Relaxed surfaces of SmPd3S4 (Pm-3n)

Miller indices refer to the conventional cell with roughly a = 6.7 Å. A slab's termination, or an adsorbate's site, needn't be the most stable one. Unless it was free, the lattice is the bulk crystal's, which may come from another functional.

A (211) slab (24 Pd, 32 S and 8 Sm atoms), relaxed in r2SCAN:
64
Lattice="9.4836 0 0 0 11.615 0 0 0 26.4108" pbc="T T F"
S 2.35 4.932 7.881
S 7.134 10.74 7.881
Pd 8.462 0.814 8.738
Pd 1.022 6.622 8.738
S 0.063 2.895 8.943
S 9.421 8.702 8.943
S 4.797 2.906 9.045
S 4.686 8.714 9.045
Pd 2.394 2.958 9.153
Pd 7.09 8.766 9.153
Sm 4.499 5.762 9.375
Sm 4.984 11.569 9.375
Pd 8.476 4.808 9.765
Pd 1.007 10.616 9.765
S 2.399 0.857 10.279
S 7.085 6.664 10.279
S 7.175 1.015 10.634
S 2.309 6.823 10.634
Pd 5.901 2.916 11.17
Pd 3.583 8.723 11.17
Sm 0.148 2.017 11.667
Sm 9.336 7.824 11.667
S 4.705 4.798 11.938
Pd 2.336 4.85 11.939
S 9.456 4.86 11.924
S 4.779 10.605 11.938
S 0.027 10.667 11.924
Pd 7.147 10.658 11.939
Pd 3.572 0.937 12.43
Pd 5.912 6.745 12.43
S 2.398 2.863 13.206
S 7.14 2.945 13.205
S 7.085 8.67 13.206
S 2.344 8.753 13.205
Pd 8.313 4.87 13.981
Pd 1.17 10.678 13.981
S 4.715 0.948 14.487
Pd 7.078 0.957 14.472
S 9.447 1.01 14.473
S 0.037 6.817 14.473
Pd 2.405 6.765 14.472
S 4.769 6.755 14.487
Sm 4.89 3.791 14.744
Sm 4.594 9.598 14.744
Pd 1.159 2.892 15.241
Pd 8.325 8.699 15.241
S 2.433 4.792 15.777
S 7.05 10.6 15.777
S 7.141 4.951 16.132
S 2.343 10.758 16.132
Pd 3.734 0.999 16.646
Pd 5.749 6.807 16.646
Sm 9.241 0.046 17.036
Sm 0.243 5.854 17.036
Pd 7.136 2.849 17.258
Pd 2.348 8.657 17.258
S 0.056 2.902 17.366
S 9.428 8.709 17.366
S 4.805 2.913 17.468
S 4.679 8.72 17.468
Pd 3.72 4.993 17.673
Pd 5.764 10.801 17.673
S 7.092 0.875 18.529
S 2.392 6.683 18.529

A (211) slab (24 Pd, 32 S and 8 Sm atoms), relaxed in r2SCAN with the first 22 atoms held:
64
Lattice="9.4836 0 0 0 11.615 0 0 0 25.7263" pbc="T T F"
Pd 8.298 4.84 11.152
Pd 1.185 10.647 11.152
S 2.371 0.968 11.837
S 7.113 0.968 11.837
S 2.371 6.775 11.837
S 7.113 6.775 11.837
Pd 5.927 2.904 12.521
Pd 3.556 8.711 12.521
Sm 0 1.936 13.205
S 0 4.84 13.205
Pd 2.371 4.84 13.205
S 4.742 4.84 13.205
Sm 0 7.743 13.205
S 0 10.647 13.205
S 4.742 10.647 13.205
Pd 7.113 10.647 13.205
Pd 3.556 0.968 13.89
Pd 5.927 6.775 13.89
S 2.371 2.904 14.574
S 7.113 2.904 14.574
S 2.371 8.711 14.574
S 7.113 8.711 14.574
S 9.364 1.151 7.622
S 0.12 6.958 7.622
S 4.492 1.221 7.731
S 4.992 7.029 7.731
Pd 2.195 1.205 8.067
Sm 0.068 3.964 8.089
Pd 7.289 7.012 8.067
Sm 9.415 9.772 8.089
Pd 5.866 2.866 8.584
Pd 3.618 8.674 8.584
S 2.417 4.841 9.02
S 7.067 10.649 9.02
S 7.137 4.774 9.064
S 2.347 10.582 9.064
Pd 8.232 0.991 9.722
Pd 1.252 6.799 9.722
Sm 4.714 0.153 10.231
Sm 4.769 5.96 10.231
Pd 2.334 2.923 10.458
S 9.452 2.885 10.531
S 4.691 3.009 10.543
S 0.031 8.693 10.531
Pd 7.149 8.73 10.458
S 4.793 8.817 10.543
Pd 8.37 4.731 15.278
Pd 1.114 10.539 15.278
Pd 7.133 0.918 15.906
Sm 4.777 4.127 15.894
Pd 2.351 6.725 15.906
Sm 4.707 9.934 15.894
S 0.024 1.047 16.014
S 4.732 1.173 16.004
S 9.46 6.855 16.014
S 4.752 6.98 16.004
Pd 0.968 3.227 16.373
Pd 8.516 9.035 16.373
Pd 2.433 0.978 16.605
Pd 7.051 6.785 16.605
S 2.389 4.819 17.229
S 7.094 10.626 17.229
S 7.183 4.591 17.299
S 2.301 10.399 17.299

A (110) slab (18 Pd, 24 S and 6 Sm atoms), relaxed in r2SCAN with the first 18 atoms held:
48
Lattice="6.7059 0 0 0 9.4836 0 0 0 29.6854" pbc="T T F"
Pd 3.353 1.185 12.472
Pd 0 3.556 12.472
S 1.676 0 13.657
S 5.029 0 13.657
S 1.676 4.742 13.657
S 5.029 4.742 13.657
Pd 1.676 7.113 13.657
Pd 5.029 7.113 13.657
Pd 0 1.185 14.843
Pd 3.353 3.556 14.843
Sm 3.353 0 16.028
S 1.676 2.371 16.028
S 5.029 2.371 16.028
Sm 0 4.742 16.028
S 1.676 7.113 16.028
S 5.029 7.113 16.028
Pd 3.353 5.927 17.214
Pd 0 8.298 17.214
Pd 0 8.105 8.549
S 1.769 0.05 8.773
S 4.937 0.05 8.773
S 1.603 4.646 8.913
S 5.103 4.646 8.913
Pd 1.462 2.343 9.072
Pd 5.244 2.343 9.072
Pd 0 5.783 10.128
Pd 3.353 8.419 10.113
Sm 3.353 4.791 11.064
Sm 0 0.033 11.193
S 1.68 2.385 11.346
S 5.026 2.385 11.346
S 1.672 7.139 11.277
S 5.034 7.139 11.277
Pd 1.499 2.405 18.427
Pd 5.207 2.405 18.427
S 1.628 4.778 18.385
S 5.077 4.778 18.385
S 1.744 9.445 18.461
S 4.962 9.445 18.461
Pd 3.353 7.913 19.544
Pd 0 5.987 19.626
Pd 3.353 1.081 20.063
Sm 3.353 4.672 20.488
Sm 0 9.449 20.537
S 1.599 2.368 20.876
S 5.107 2.368 20.876
S 1.656 7.002 20.954
S 5.05 7.002 20.954

A (111) slab (36 Pd, 48 S and 12 Sm atoms), relaxed in r2SCAN:
96
Lattice="9.4836 0 0 0 16.4261 0 0 0 27.075" pbc="T T F"
Sm 0.018 16.421 8.183
S 0.095 2.688 8.567
S 4.766 2.727 8.566
S 9.462 10.959 8.648
S 2.318 15.014 8.57
S 7.132 15.133 8.559
S 7.133 6.684 8.765
S 2.212 6.911 8.779
S 4.84 11.057 8.765
Pd 6.069 0.802 8.91
Pd 2.447 2.566 8.916
Pd 1.03 13.042 8.943
Pd 5.822 4.8 8.99
Pd 1.227 8.985 9.023
Pd 7.131 10.855 9.016
Sm 0.013 5.497 9.794
Sm 4.7 13.661 9.807
Pd 8.317 2.026 10.546
Pd 3.522 6.202 10.606
Pd 7.066 8.163 10.596
Pd 3.623 10.28 10.628
Pd 8.316 14.397 10.556
Pd 2.378 16.418 10.563
S 4.74 16.396 10.645
S 2.373 4.127 10.673
S 7.137 4.069 10.691
S 4.735 8.21 10.65
S 9.436 8.2 10.733
S 2.415 12.315 10.7
S 7.088 12.385 10.697
S 0.017 0.003 10.763
Sm 4.73 2.721 11.429
Sm 0 10.975 11.484
S 2.382 1.339 12.538
S 7.131 1.362 12.519
S 4.753 5.472 12.528
S 7.092 9.598 12.529
S 9.468 13.709 12.542
Pd 1.231 3.432 12.608
S 0.021 5.467 12.624
Pd 7.131 5.463 12.594
Pd 1.196 7.517 12.615
S 2.369 9.583 12.55
Pd 5.913 11.659 12.611
Pd 2.367 13.66 12.628
S 4.723 13.698 12.637
Pd 5.882 15.76 12.6
Sm 0 0 13.538
Sm 4.742 8.213 13.538
S 4.76 2.728 14.438
Pd 7.117 2.767 14.448
Pd 3.602 0.666 14.475
S 0.016 2.717 14.533
Pd 3.57 4.767 14.464
S 2.392 6.828 14.546
S 7.115 6.843 14.525
Pd 8.288 8.909 14.46
Pd 2.353 10.963 14.481
S 4.73 10.955 14.547
S 9.463 10.959 14.451
Pd 8.252 12.994 14.467
S 7.102 15.087 14.537
S 2.352 15.065 14.556
Sm 0 5.452 15.591
Sm 4.754 13.705 15.646
S 0.048 8.226 16.342
S 9.467 16.423 16.312
S 4.744 0.03 16.43
S 2.396 4.041 16.379
S 7.068 4.111 16.375
Pd 5.86 6.146 16.447
S 4.749 8.217 16.425
S 7.111 12.299 16.402
S 2.347 12.357 16.384
Pd 7.106 0.009 16.512
Pd 1.167 2.029 16.519
Pd 2.417 8.263 16.479
Pd 5.961 10.224 16.469
Pd 1.167 14.4 16.529
Sm 4.783 2.765 17.268
Sm 9.471 10.929 17.281
Pd 8.454 3.384 18.132
Pd 2.352 5.571 18.059
Pd 8.257 7.441 18.052
Pd 3.662 11.626 18.085
Pd 7.037 13.86 18.159
Pd 3.415 15.624 18.165
S 4.644 5.369 18.31
S 7.272 9.515 18.296
S 2.35 9.742 18.31
S 0.022 5.467 18.427
S 2.352 1.293 18.516
S 7.166 1.412 18.505
S 4.718 13.699 18.509
S 9.389 13.739 18.508
Sm 9.465 0.005 18.892

A (221) slab (30 Pd, 40 S and 10 Sm atoms), relaxed in r2SCAN with the first 27 atoms held:
80
Lattice="9.4836 0 0 4.7418 14.2254 0 0 0 26.6366" pbc="T T F"
Sm 4.742 0 11.642
Pd 3.556 3.556 11.642
Pd 10.669 10.669 11.642
S 2.371 1.581 12.201
S 7.113 1.581 12.201
S 4.742 8.693 12.201
Pd 7.113 8.693 12.201
S 9.484 8.693 12.201
Sm 9.484 3.161 12.759
Pd 10.669 6.718 12.759
Pd 13.04 13.83 12.759
S 2.371 4.742 13.318
S 7.113 4.742 13.318
S 4.742 11.855 13.318
Pd 7.113 11.855 13.318
S 9.484 11.855 13.318
Pd 5.927 2.766 13.877
Sm 4.742 6.322 13.877
Pd 3.556 9.879 13.877
Pd 2.371 0.79 14.436
S 4.742 0.79 14.436
S 9.484 0.79 14.436
S 7.113 7.903 14.436
S 11.855 7.903 14.436
Pd 8.298 5.927 14.995
Sm 9.484 9.484 14.995
Pd 10.669 13.04 14.995
S 2.445 3.007 7.856
S 7.202 5.008 8.547
Sm 4.498 4.654 8.612
Pd 3.503 1.114 8.689
S 2.358 6.378 8.747
S 9.498 13.352 8.841
S 4.642 13.396 8.933
Pd 7.007 7.29 9.078
Pd 11.82 13.54 9.115
Pd 10.787 4.291 9.472
Sm 9.67 7.896 9.643
Pd 8.477 11.421 9.657
S 7.107 9.472 9.898
S 11.908 9.563 9.86
S 9.503 2.429 9.988
S 4.842 2.371 10.065
Pd 7.166 2.678 10.062
Pd 1.129 0.408 10.52
Pd 3.507 7.535 10.519
Sm 4.774 11.16 10.621
Pd 7.112 5.358 11.028
S 9.483 5.522 11.05
S 4.734 5.561 11.138
S 7.107 12.68 11.12
S 11.847 12.63 11.176
S 9.505 3.952 15.465
S 11.879 11.08 15.5
Pd 2.393 4.027 15.614
S 4.767 3.967 15.576
S 7.108 11.05 15.571
Pd 8.339 2.005 16.143
Pd 5.912 9.043 16.162
Sm 4.782 12.585 16.402
S 7.124 0.068 16.561
Pd 2.463 7.049 16.609
S 9.63 7.046 16.642
S 7.129 14.217 16.645
S 4.799 7.056 16.678
Pd 8.422 12.277 17.147
Sm 4.68 1.531 17.158
Pd 6.093 5.162 17.169
Pd 11.859 10.119 17.548
S 4.672 10.168 17.779
S 9.515 10.268 17.792
S 7.088 3.102 17.898
S 2.357 3.282 17.885
Sm 9.326 4.615 18.033
Pd 8.283 8.28 17.988
Pd 0.988 1.348 18.052
Pd 11.839 13.571 18.668
S 7.304 6.349 18.785
S 9.532 13.534 18.807
S 4.64 13.717 18.897
